Relaxed crystal structures

Ba3Ir2O9 (R-3m), relaxed in PBE:
{"group": "R-3m", "cell": {"a": 5.754, "c": 20.944}, "sites": [["Ba", "3a", 0, 0, 0], ["Ba", "6c", 0, 0, 0.2138], ["Ir", "6c", 0, 0, 0.3906], ["O", "9e", 0.5, 0, 0], ["O", "18h", 0.1747, 0.8253, 0.1049]]}
